Relaxed surfaces of Bi2Ti2O7 (P31)

Miller indices refer to the conventional cell with roughly a = 7.4 Å, c = 18.1 Å. A slab's termination, or an adsorbate's site, needn't be the most stable one. Unless it was free, the lattice is the bulk crystal's, which may come from another functional.

A (01-14) slab (36 Bi, 126 O and 36 Ti atoms), relaxed in r2SCAN with the first 66 atoms held:
198
Lattice="7.405 0 0 0 31.3665 0 0 0 24.5725" pbc="T T F"
O 6.413 16.782 11.041
O 6.427 6.401 11.1
O 2.584 19.393 11.147
O 6.369 27.282 11.079
O 3.615 6.545 11.194
O 7.33 8.995 11.187
O 2.8 9.11 11.199
O 3.586 16.943 11.161
O 7.162 19.416 11.166
O 3.526 27.424 11.179
O 2.633 29.982 11.244
O 7.073 30.021 11.199
Bi 0.92 5.343 11.316
Bi 0.885 26.309 11.348
Bi 5.177 31.168 11.253
Bi 4.588 10.412 11.362
Bi 0.838 15.643 11.397
Ti 1.225 10.494 11.514
Ti 1.335 20.879 11.504
Ti 1.311 31.319 11.541
Ti 4.953 5.099 11.589
Ti 4.916 15.561 11.593
Bi 5.046 21.207 11.601
Ti 4.941 26.039 11.609
O 3.571 3.783 11.949
O 2.697 22.051 11.912
O 3.588 24.642 11.941
O 7.103 1.243 11.984
O 2.517 1.279 12.019
O 2.739 11.629 12.007
O 7.345 11.75 12.03
O 3.615 14.211 11.954
O 7.153 22.056 11.988
O 6.385 24.811 12.031
O 6.38 3.927 12.074
O 6.416 14.373 12.072
Bi 3.18 18.116 12.941
O 1.314 6.67 13.028
O 1.16 17.117 13.022
Bi 3.218 28.619 12.98
Bi 3.328 7.593 13.09
O 5.006 9.236 13.099
O 4.87 19.689 13.096
O 1.228 27.685 13.101
O 4.934 30.242 13.165
Ti 6.751 2.499 13.285
Ti 3.021 2.557 13.287
Bi 7.042 8.155 13.288
Ti 6.771 12.946 13.327
Bi 6.97 18.608 13.293
O 4.937 22.592 13.329
Ti 6.861 23.481 13.296
O 1.245 24.022 13.309
O 4.805 5.827 13.416
O 1.152 9.702 13.424
Ti 3.021 13.098 13.385
O 1.307 13.771 13.443
O 4.854 16.29 13.392
O 1.155 20.102 13.384
Ti 3.026 23.51 13.403
O 4.816 26.71 13.392
O 1.08 30.61 13.413
O 4.896 1.872 13.532
O 1.215 3.278 13.488
O 5.015 12.223 13.462
Bi 6.941 29.065 13.485
O 2.723 0.993 7.449
O 7.379 1.225 7.377
O 3.71 3.885 7.419
O 6.499 4.156 7.41
O 2.756 11.432 7.412
O 7.382 11.615 7.388
O 6.072 14.307 7.357
O 0.01 22.102 7.359
O 6.142 24.825 7.363
O 3.284 14.577 7.459
O 2.789 21.902 7.545
O 3.305 25 7.506
Bi 4.391 31.007 7.629
Bi 0.791 5.62 7.702
Bi 4.452 10.067 7.651
Bi 1.565 16.064 7.75
Bi 1.642 26.411 7.715
Bi 4.506 20.451 7.764
Ti 1.107 0.016 8.103
Ti 4.905 5.095 8.111
Ti 1.18 10.468 8.083
Ti 4.979 15.566 8.103
Ti 1.146 20.886 8.094
Ti 4.97 25.974 8.109
O 6.374 6.511 8.341
O 2.683 9.044 8.342
O 7.403 9.011 8.342
O 3.493 16.943 8.295
O 6.224 16.927 8.321
O 2.621 19.493 8.289
O 7.331 19.482 8.33
O 3.464 27.415 8.347
O 6.17 27.436 8.296
O 7.317 29.937 8.305
O 3.687 6.511 8.353
O 2.624 29.989 8.366
Bi 6.812 2.574 8.921
Bi 6.716 12.996 8.884
Bi 6.777 23.447 8.877
O 4.925 1.12 9.008
Bi 3.117 2.648 9.018
O 4.879 11.585 9.029
Bi 3.046 13.121 9.002
O 1.211 4.06 9.085
O 1.132 14.52 9.138
O 4.939 22.126 9.066
Bi 3.07 23.437 9.105
O 1.159 25.095 9.239
O 4.885 19.062 9.518
Ti 6.726 28.682 9.483
O 1.288 6.896 9.642
Ti 3.101 7.673 9.609
Ti 6.733 7.952 9.638
O 4.969 8.654 9.613
O 1.253 17.358 9.597
Ti 3.071 18.216 9.647
Ti 6.722 18.265 9.567
O 4.883 29.505 9.646
O 4.931 4.306 9.729
O 1.24 11.189 9.733
O 4.885 14.76 9.72
O 1.175 21.634 9.736
O 4.924 25.233 9.725
O 1.211 27.91 9.701
Ti 3.059 28.677 9.664
O 1.138 0.716 9.75
O 2.7 22.056 14.722
O 3.45 24.825 14.703
O 2.646 1.16 14.76
O 2.739 11.652 14.78
O 6.463 14.41 14.811
O 7.152 1.325 14.908
O 6.397 3.849 14.932
O 3.578 14.228 14.945
O 7.223 22.255 14.882
O 6.362 24.704 14.86
O 3.411 3.834 15.025
Bi 1.35 4.946 14.995
O 7.293 11.857 14.959
Bi 1.026 15.425 15.045
Bi 4.63 0.312 15.096
Bi 4.727 10.686 15.079
Bi 4.605 21.104 15.135
Bi 1.599 25.905 15.096
Ti 5.022 15.6 15.198
Ti 5.065 25.965 15.176
Ti 5.085 5.124 15.26
Ti 1.329 10.468 15.305
Ti 1.265 20.899 15.346
Ti 1.224 0.094 15.388
O 3.32 6.475 15.587
O 6.492 6.46 15.58
O 7.119 9.116 15.572
O 6.554 16.898 15.622
O 3.396 16.978 15.553
O 7.168 19.568 15.627
O 3.212 27.338 15.595
O 6.422 27.31 15.642
O 2.805 9.189 15.663
O 7.081 29.96 15.656
O 2.798 19.7 15.772
O 2.684 30.08 15.775
Ti 6.794 7.795 16.741
O 4.956 12.066 16.714
O 1.269 14.17 16.711
O 4.77 1.647 16.763
Bi 6.99 2.428 16.816
O 1.264 3.828 16.778
Ti 3.083 7.78 16.76
Ti 3.14 18.196 16.769
Ti 6.843 18.233 16.786
O 4.765 22.568 16.791
Bi 7.106 23.263 16.757
O 1.651 24.547 16.777
Ti 6.707 28.637 16.811
Ti 2.988 28.679 16.806
O 1.059 0.739 17.034
O 1.176 11.002 17.05
Bi 7.184 12.613 17.01
O 4.877 15.17 17.017
O 1.074 21.613 17.014
O 4.729 25.468 16.989
O 4.913 4.681 17.055
Bi 3.505 13.589 17.086
Bi 3.413 3.209 17.229
O 1.237 7.537 17.313
O 4.952 8.048 17.293
O 1.264 17.944 17.331
O 4.984 18.493 17.316
O 4.869 28.868 17.344
O 1.173 28.348 17.375
Bi 3.525 23.979 17.714

A (2-1-11) slab (36 Bi, 126 O and 36 Ti atoms), relaxed in r2SCAN with the first 70 atoms held:
198
Lattice="12.8258 0 0 6.4129 18.4271 0 0 0 25.5017" pbc="T T F"
O 11.922 16.49 10.698
O 9.353 17.314 10.898
O 12.057 2.64 10.977
O 10.358 10.281 11.023
Ti 6.397 10.757 11.224
O 15.613 11.101 11.202
O 3.371 4.072 11.348
Bi 12.486 10.862 11.254
O 7.297 0.313 11.364
Bi 3.523 1.596 11.379
Bi 9.363 1.751 11.423
O 13.672 4.857 11.447
O 6.954 12.576 11.37
Bi 14.871 14.033 11.437
O 12.737 13.336 11.644
Ti 5.423 4.476 11.705
Ti 11.677 4.524 11.666
O 4.978 6.357 11.729
Ti 8.529 13.601 11.708
O 5.472 2.466 11.85
O 10.166 14.764 11.785
O 17.023 14.725 11.932
O 9.886 3.851 12.147
O 3.601 8.542 12.173
O 14.361 16.128 12.181
O 7.147 4.725 12.342
O 7.818 9.955 12.334
Ti 10.663 16.618 12.401
O 6.824 16.952 12.371
Bi 7.83 7.678 12.475
O 4.78 0.043 12.568
O 11.591 6.179 12.612
Bi 13.637 7.655 12.56
O 5.204 10.817 12.627
Bi 17.366 16.731 12.591
Bi 12.797 1.489 12.679
O 10.728 0.786 12.936
Ti 6.427 1.066 12.929
Ti 15.978 10.379 12.872
O 9.291 12.281 12.912
O 9.813 8.36 13.03
Ti 9.651 10.422 13.016
O 8.02 2.211 13.063
O 2.175 2.178 13.211
Bi 2.213 4.316 13.223
O 14.201 9.776 13.191
O 7.818 14.439 13.338
O 11.569 10.608 13.353
O 12.349 3.569 13.506
Ti 8.471 4.172 13.54
O 11.928 15.837 13.591
O 4.681 4.459 13.682
Bi 4.975 13.403 13.709
Bi 12.043 13.56 13.72
O 9.304 16.74 13.657
O 9.063 5.95 13.83
Bi 4.327 7.247 13.776
O 15.894 12.076 13.794
O 15.013 6.711 13.995
Ti 10.695 6.968 14.102
Ti 7.529 16.344 14.091
Ti 13.99 16.308 14.111
O 13.519 18.157 14.111
O 14.057 14.267 14.18
O 6.454 8.1 14.287
O 12.363 8.106 14.275
O 5.509 15.746 14.325
O 15.766 16.571 14.525
O 5.644 1.896 14.604
O 3.946 9.537 14.65
O 13.877 13.505 7.344
Bi 10.199 2.508 7.39
O 5.686 3.233 7.526
O 9.994 4.794 7.637
O 4.015 11.097 7.599
O 1.113 1.262 7.748
Bi 2.927 2.602 7.743
Bi 6.104 11.375 7.782
Ti 13.149 11.919 7.779
O 8.915 12.487 7.814
O 7.082 5.752 7.873
Bi 8.228 14.56 7.928
O 16.263 16.006 7.862
O 6.142 13.439 8.01
O 11.664 7.121 8.051
O 11.986 3.279 8.186
Ti 5.417 4.846 8.346
Ti 15.152 14.584 8.286
Ti 11.723 5.344 8.398
O 10.211 9.847 8.353
O 10.229 15.206 8.384
O 11.15 0.706 8.501
O 3.528 4.622 8.54
O 14.321 10.879 8.505
Bi 6.81 7.969 8.628
O 13.633 5.528 8.7
O 8.124 16.993 8.653
O 8.671 2.604 8.837
Bi 14.181 7.794 8.77
O 13.179 18.045 8.849
O 5.039 6.828 8.99
O 11.963 12.024 9.038
Bi 10.306 17.289 8.96
Ti 17.015 17.349 8.952
O 4.135 1.442 9.053
Bi 6.431 1.793 9.123
Ti 12.915 1.753 9.078
Ti 9.35 11.303 9.147
Bi 8.562 4.996 9.289
Ti 16.137 10.889 9.298
O 15.996 13.373 9.26
O 3.301 9.063 9.421
O 1.67 3 9.468
O 7.682 10.632 9.468
O 14.154 15.258 9.639
Bi 10.627 8.3 9.705
O 8.377 7.269 9.826
O 5.183 11.428 9.801
O 6.066 4.265 9.926
O 18.374 16.509 9.853
Ti 2.057 4.809 9.992
O 11.056 5.356 10.064
Bi 5.569 13.938 10.07
Bi 11.366 14.211 10.051
O 7.703 14.805 10.141
O 15.759 17.566 10.146
O 2.54 6.732 10.232
O 12.883 8.726 10.187
O 9.63 12.793 10.325
O 0.594 0.435 10.386
Ti 7.445 17.074 10.352
Ti 13.706 17.161 10.403
Ti 4.277 7.738 10.532
O 5.9 8.818 10.513
Ti 12.88 10.063 14.808
O 9.023 10.518 14.795
O 13.393 11.837 14.926
O 9.726 3.384 14.97
O 7.195 4.222 15.018
O 7.31 18.008 15.009
Bi 8.506 13.237 15.116
Bi 3.014 0.816 15.22
Bi 9.872 0.932 15.17
Bi 6.331 10.037 15.244
Ti 5.337 3.769 15.325
O 11.391 5.746 15.385
Ti 14.983 12.795 15.477
O 16.578 13.995 15.461
Ti 11.632 3.749 15.578
O 6.308 12.684 15.576
O 3.455 3.047 15.742
O 11.801 1.796 15.804
O 8.09 15.377 15.775
O 13.59 4.098 15.908
O 10.106 7.902 15.882
O 14.161 9.248 15.946
O 13.288 16.222 15.892
O 10.698 13.375 16.042
O 11.532 10.258 16.057
Ti 16.934 15.986 16.066
O 4.851 5.461 16.19
Bi 13.788 7.111 16.212
O 17.579 17.77 16.193
Ti 9.506 9.629 16.327
Bi 6.397 0.782 16.355
Ti 16.147 9.623 16.371
Ti 12.863 0.191 16.527
O 15.726 11.412 16.485
O 10.653 18.213 16.631
O 7.762 9.145 16.718
O 8.485 1.407 16.761
O 1.552 1.511 16.828
O 6.095 2.898 16.946
Ti 2.039 3.36 16.859
Bi 8.293 3.648 16.885
O 14.082 13.625 16.907
Bi 10.828 16.009 16.86
Bi 6.647 7.102 16.975
O 3.071 7.63 17.034
O 5.042 9.648 16.96
O 5.484 15.272 17.116
O 11.042 4.07 17.237
Ti 13.916 15.373 17.337
Bi 10.686 6.338 17.449
Bi 11.448 11.942 17.371
O 15.653 16.022 17.357
O 8.182 5.89 17.493
Bi 5.467 13.209 17.457
Ti 3.875 6.049 17.647
Ti 7.596 15.616 17.58
O 9.66 10.913 17.656
O 6.935 17.429 17.735
O 12.507 7.327 17.82
O 2.671 4.663 18.004
O 7.376 13.829 18.051
O 9.228 15.883 18.233
O 12.404 15.695 18.303
O 5.223 6.563 18.637

A (01-13) slab (36 Bi, 126 O and 36 Ti atoms), relaxed in r2SCAN with the first 73 atoms held:
198
Lattice="7.405 0 0 -3.7025 26.3814 0 0 0 27.9384" pbc="T T F"
O 4.896 2.599 11.649
Ti 4.916 16.424 11.644
O 2.584 20.281 11.738
O 1.215 3.997 11.802
O 1.314 7.42 11.821
O 3.615 15.037 11.812
O -0.243 20.302 11.76
Bi 3.328 8.326 12.012
O -0.989 15.181 11.952
O 4.805 6.532 12.087
Bi -0.363 8.854 12.286
O 5.006 9.952 12.25
Ti 1.335 21.703 12.299
Bi -2.359 22.014 12.442
O 1.152 10.367 12.637
O 2.667 1.72 12.775
Bi 4.588 0.72 12.905
O -0.177 1.848 12.893
O -0.251 22.801 12.943
O 2.697 22.806 12.867
O 5.015 12.858 13.027
Ti -0.634 13.593 12.995
Ti 1.239 0.416 13.126
Ti 3.021 13.735 13.074
O 1.307 14.393 13.225
O 3.371 4.416 13.277
O 6.336 4.372 13.316
O 1.16 17.765 13.277
Bi 3.18 18.766 13.336
O 3.588 25.368 13.259
O -1.02 25.522 13.372
Bi 1.474 5.544 13.491
O 4.854 16.894 13.527
O -2.535 20.301 13.71
Ti 5.013 5.654 13.797
Bi -0.435 19.204 13.754
O 1.155 20.671 14.052
Bi 4.623 11.023 14.328
O 2.725 12.1 14.262
O -2.468 23.143 14.347
O 3.401 6.869 14.416
O -0.088 12.23 14.376
Ti -0.544 24.028 14.438
O 6.219 6.9 14.456
Ti 3.026 24.042 14.548
O 1.245 24.563 14.527
Ti 1.25 10.743 14.564
O -0.132 9.389 14.736
O 3.627 14.656 14.711
O -0.903 14.769 14.74
O 4.931 1.837 14.834
Bi 6.92 2.779 14.844
O 2.677 9.514 14.881
O 1.113 0.831 14.985
Bi 0.885 16.035 15.083
Ti 4.928 16.095 15.245
O 1.232 4.36 15.254
Bi 3.239 3.15 15.406
O 4.783 4.689 15.552
O 2.71 22.388 15.656
Bi -2.864 21.21 15.85
O -0.116 22.53 15.797
Ti 3.049 7.931 15.88
Ti -0.681 7.988 15.89
O -0.963 17.15 15.892
O 3.643 17.266 15.932
O 1.194 7.275 16.037
Ti 1.213 21.101 16.032
O -1.118 24.958 16.126
O 3.459 24.978 16.148
O 4.917 8.673 16.19
O -0.088 19.714 16.2
O 2.714 19.858 16.34
O -1.796 15.933 7.065
O 2.737 10.297 7.319
O 1.021 1.931 7.753
O 2.94 15.982 8.019
Bi 1.357 17.46 7.975
O 2.378 23.25 8.033
O 5.131 1.985 8.079
Bi 6.896 3.407 8.23
O 1.383 4.77 8.212
Bi 1.352 26.319 8.232
Bi 3.196 3.641 8.337
O 4.745 5.505 8.293
Ti 4.776 17.037 8.259
Bi -1.133 14.442 8.411
O 3.438 18.428 8.425
Bi 4.177 22.239 8.36
O 1.19 8.322 8.476
Ti 3.098 9.289 8.535
O 5.122 9.421 8.488
O -1.246 18.203 8.636
O -0.299 23.494 8.603
O -1.139 26.147 8.834
O -0.038 20.706 8.897
Ti 1.007 22.273 8.926
Ti -0.618 8.923 8.965
O 4.432 13.256 9.032
O 3.406 26.087 8.998
O 0.449 15.809 9.124
O 2.653 20.941 9.091
Ti 1.199 0.931 9.261
O 1.277 12.549 9.295
Bi 2.729 14.382 9.535
Bi 1.329 6.464 9.694
O 5.032 15.889 9.702
O -0.991 7.43 9.88
O 3.457 7.465 9.932
O 1.243 18.416 9.919
O 2.536 2.284 10.018
Ti 4.905 6.022 9.956
Ti -0.717 19.438 9.996
Ti 3.188 19.435 10.04
O -0.15 2.319 10.071
O -2.869 23.345 10.1
O 2.861 10.264 10.201
O -2.491 20.082 10.174
O 3.474 4.68 10.335
O -0.121 10.072 10.309
Bi -0.764 24.657 10.323
O 6.296 4.745 10.402
O 1.068 25.967 10.374
Ti 1.229 11.552 10.732
Bi 4.626 11.576 10.668
O 1.18 22.68 10.691
Bi 3.124 24.925 10.87
O -2.588 26.357 11.204
Bi 0.736 16.575 11.292
O -1.023 17.747 11.343
O 3.627 17.869 11.381
Ti 2.976 3.279 11.527
Ti 6.701 3.324 11.512
O 2.796 12.498 11.546
O -0.088 12.574 11.602
O 4.929 12.145 16.278
Bi -0.423 12.975 16.419
O 1.145 11.299 16.472
Bi 3.221 13.443 16.503
Ti -2.346 26.181 16.523
Bi 1.588 26.135 16.613
O 4.853 14.943 16.991
O 1.149 14.85 17.061
O 2.734 1.061 17.223
O 6.911 1.094 17.231
O 6.348 6.392 17.158
Bi 0.925 5.504 17.358
O 3.45 6.55 17.365
Ti 3.069 18.253 17.427
O 1.286 17.616 17.481
Ti -0.601 18.462 17.509
Ti 4.947 5.163 17.592
O 3.498 3.639 17.686
O 2.714 9.16 17.665
O -2.409 19.131 17.69
O -0.204 9.059 17.774
O 6.339 3.8 17.881
Bi 4.767 10.079 17.925
O 1.301 21.783 17.859
Bi -0.433 23.171 18.056
Ti 1.304 10.305 18.183
O -2.429 22.07 18.305
O -2.559 25.474 18.355
Ti 2.947 2.154 18.613
Ti 6.814 2.238 18.645
O -0.321 11.748 18.636
O -0.996 16.818 18.613
O 1.306 25.218 18.633
O 2.856 11.637 18.669
Ti 4.912 15.564 18.684
O 3.675 16.872 18.674
Bi 0.961 15.879 18.879
O 1.194 2.628 18.977
O 2.721 19.434 19.05
O -0.041 19.497 18.99
Bi 3.356 23.442 19.073
O 4.862 1.801 19.195
O 1.095 6.65 19.186
O 3.554 14.289 19.295
O 4.756 5.53 19.36
O 4.941 8.641 19.447
O -0.9 14.406 19.414
Ti 1.204 20.823 19.445
Bi 3.363 7.153 19.466
Bi -2.801 20.211 19.589
Bi -0.242 8.164 19.821
O 1.173 9.75 19.931
O 0.062 22.083 20.019
Ti -2.614 26.118 20.016
O 7.018 0.831 20.147
Ti -0.562 12.742 20.074
Ti 3.157 12.714 20.069
O 2.736 0.61 20.157
O 2.915 21.683 20.191
Bi 4.885 0.055 20.374
O 4.99 12.346 20.596
O 1.302 12.903 20.641
O -3.142 24.539 20.726
